Relaxed crystal structures

YPt4In (F-43m), relaxed in r2SCAN:
{"group": "F-43m", "cell": {"a": 7.588}, "sites": [["Y", "4a", 0, 0, 0], ["In", "4c", 0.25, 0.25, 0.25], ["Pt", "16e", 0.6246, 0.6246, 0.6246]]}

Y2Ir3In (R-3m), relaxed in r2SCAN:
{"group": "R-3m", "cell": {"a": 5.59, "c": 12.698}, "sites": [["Y", "6c", 0, 0, 0.3751], ["In", "3a", 0, 0, 0], ["Ir", "9d", 0.5, 0, 0.5]]}

YPt3In (P-31c), relaxed in r2SCAN:
{"group": "P-31c", "cell": {"a": 5.498, "c": 14.283}, "sites": [["Y", "4f", "1/3", "2/3", 0.0415], ["In", "2b", 0, 0, 0], ["In", "2c", "1/3", "2/3", 0.25], ["Pt", "12i", 0.8631, 0.6599, 0.1481]]}

YPt4In (Cmc21), relaxed in r2SCAN:
{"group": "Cmc2_1", "cell": {"a": 5.395, "b": 9.28, "c": 8.714}, "sites": [["Y", "4a", 0, 0.339, 0.063], ["In", "4a", 0, 0.3289, 0.4347], ["Pt", "4a", 0, 0.0364, -0.0149], ["Pt", "4a", 0, 0.8331, 0.2104], ["Pt", "8b", 0.2525, 0.0874, 0.253]]}

LaPt4Tl (P63mc), relaxed in r2SCAN:
{"group": "P6_3mc", "cell": {"a": 5.481, "c": 8.952}, "sites": [["La", "2b", "1/3", "2/3", 0], ["Pt", "2a", 0, 0, 0.0783], ["Pt", "6c", 0.1682, 0.8318, 0.3246], ["Tl", "2b", "1/3", "2/3", 0.6281]]}

YPt4In2 (I4/mmm), relaxed in r2SCAN:
{"group": "I4/mmm", "cell": {"a": 6.846, "c": 5.586}, "sites": [["Y", "2a", 0, 0, 0], ["In", "4d", 0, 0.5, 0.25], ["Pt", "8h", 0.2967, 0.2967, 0]]}

YPt7In2 (I4/mmm), relaxed in r2SCAN:
{"group": "I4/mmm", "cell": {"a": 3.966, "c": 23.832}, "sites": [["Y", "2a", 0, 0, 0], ["Pt", "2b", 0, 0, 0.5], ["Pt", "8g", 0, 0.5, 0.0901], ["Pt", "4d", 0, 0.5, 0.25], ["In", "4e", 0, 0, 0.171]]}

YPt6In2 (R3m), relaxed in r2SCAN:
{"group": "R3m", "cell": {"a": 5.527, "c": 19.641}, "sites": [["In", "3a", 0, 0, 0], ["In", "3a", 0, 0, 0.231], ["Y", "3a", 0, 0, 0.7053], ["Pt", "9b", 0.1696, 0.8304, 0.1063], ["Pt", "9b", 0.831, 0.169, 0.8943]]}

YPt4In (Cmmm), relaxed in r2SCAN:
{"group": "Cmmm", "cell": {"a": 5.457, "b": 9.16, "c": 4.527}, "sites": [["Y", "2a", 0, 0, 0], ["In", "2c", 0.5, 0, 0.5], ["Pt", "4i", 0, 0.3256, 0], ["Pt", "4f", 0.25, 0.25, 0.5]]}

YPt4In (C2/m), relaxed in r2SCAN:
{"group": "C2/m", "cell": {"a": 10.711, "b": 9.086, "c": 5.308, "beta": 118.98}, "sites": [["Y", "4g", 0, 0.2163, 0], ["Pt", "2c", 0, 0, 0.5], ["Pt", "2d", 0, 0.5, 0.5], ["Pt", "4i", 0.2282, 0, 0.0272], ["Pt", "8j", 0.1628, 0.2492, 0.6751], ["In", "4i", 0.2709, 0, 0.5667]]}
